Relaxed structures: Fm-3m Au(100) on I41/a BaMoO4(001)

4 cells of Au(100) on 1 of BaMoO4(001), with [01-1] along [100]; the film is strained by −3.9% and −3.9% in the plane and +5.8% along its normal. The learned potential PET-MAD placed the film on the substrate, for up to three pairs of terminations. DFT then relaxed up to 6 Å on each side of the interface, with the rest of the substrate held and the rest of the film rigid, and the same atoms of each slab alone.

The interface (Au24Ba6Mo6O24), relaxed in r2SCAN+rVV10:
60
Lattice="5.5882 0 0 0 5.5882 0 0 0 44.8" pbc="T T F"
O 4.354 2.029 6.91
O 1.219 3.564 6.909
Ba 2.793 5.587 7.846
Mo 5.584 2.792 7.901
O 0.779 1.482 8.839
O 4.805 4.098 8.848
O 3.495 1.492 10.011
O 2.093 4.094 10.011
Ba 5.588 0.001 10.991
Mo 2.795 2.794 10.993
O 1.496 2.102 11.984
O 4.093 3.486 11.984
O 4.093 0.692 13.155
O 1.496 4.896 13.155
Mo 2.794 0 14.148
Ba 0 2.794 14.148
O 2.102 1.299 15.14
O 3.486 4.29 15.14
O 4.896 1.299 16.311
O 0.692 4.29 16.311
Mo 0 0 17.304
Ba 2.794 2.794 17.304
O 1.299 0.692 18.297
O 4.29 4.896 18.297
O 4.29 2.102 19.468
O 1.299 3.486 19.468
Ba 2.794 5.588 20.438
Mo 0 2.794 20.463
O 0.711 1.506 21.456
O 4.88 4.084 21.456
O 3.573 1.482 22.542
O 2.021 4.111 22.552
Mo 2.797 2.793 23.469
Ba 0 0.001 23.66
O 1.56 2.052 24.481
O 4.04 3.526 24.482
Au 4.216 1.317 26.976
Au 1.417 1.381 26.966
Au 4.181 4.131 26.966
Au 1.381 4.196 26.978
Au 0.004 2.756 29.118
Au 2.798 2.756 29.109
Au 0.004 5.55 29.128
Au 2.798 5.55 29.127
Au 1.401 1.359 31.267
Au 4.195 1.359 31.298
Au 1.401 4.153 31.298
Au 4.194 4.153 31.268
Au 0.003 2.755 33.443
Au 2.797 2.755 33.443
Au 0.003 5.549 33.443
Au 2.797 5.549 33.443
Au 1.396 1.35 35.633
Au 4.19 1.35 35.633
Au 1.396 4.144 35.633
Au 4.19 4.144 35.633
Au 0.001 2.749 37.826
Au 2.795 2.749 37.826
Au 0.001 5.543 37.826
Au 2.795 5.543 37.826

The strained slab of Fm-3m Au(100) alone (Au24), relaxed in r2SCAN+rVV10:
24
Lattice="5.5882 0 0 0 5.5882 0 0 0 24" pbc="T T F"
Au 1.399 1.36 6.581
Au 4.194 1.36 6.581
Au 1.399 4.154 6.581
Au 4.194 4.154 6.581
Au 0.001 2.757 8.741
Au 2.795 2.757 8.741
Au 0.001 5.551 8.741
Au 2.795 5.551 8.741
Au 1.397 1.361 10.911
Au 4.191 1.361 10.911
Au 1.397 4.155 10.911
Au 4.191 4.155 10.911
Au 0.001 2.758 13.086
Au 2.795 2.758 13.086
Au 0.001 5.552 13.086
Au 2.795 5.552 13.086
Au 1.394 1.353 15.276
Au 4.188 1.353 15.276
Au 1.394 4.147 15.276
Au 4.188 4.147 15.276
Au 2.793 2.752 17.47
Au 5.587 2.752 17.47
Au 2.793 5.546 17.47
Au 5.587 5.546 17.47
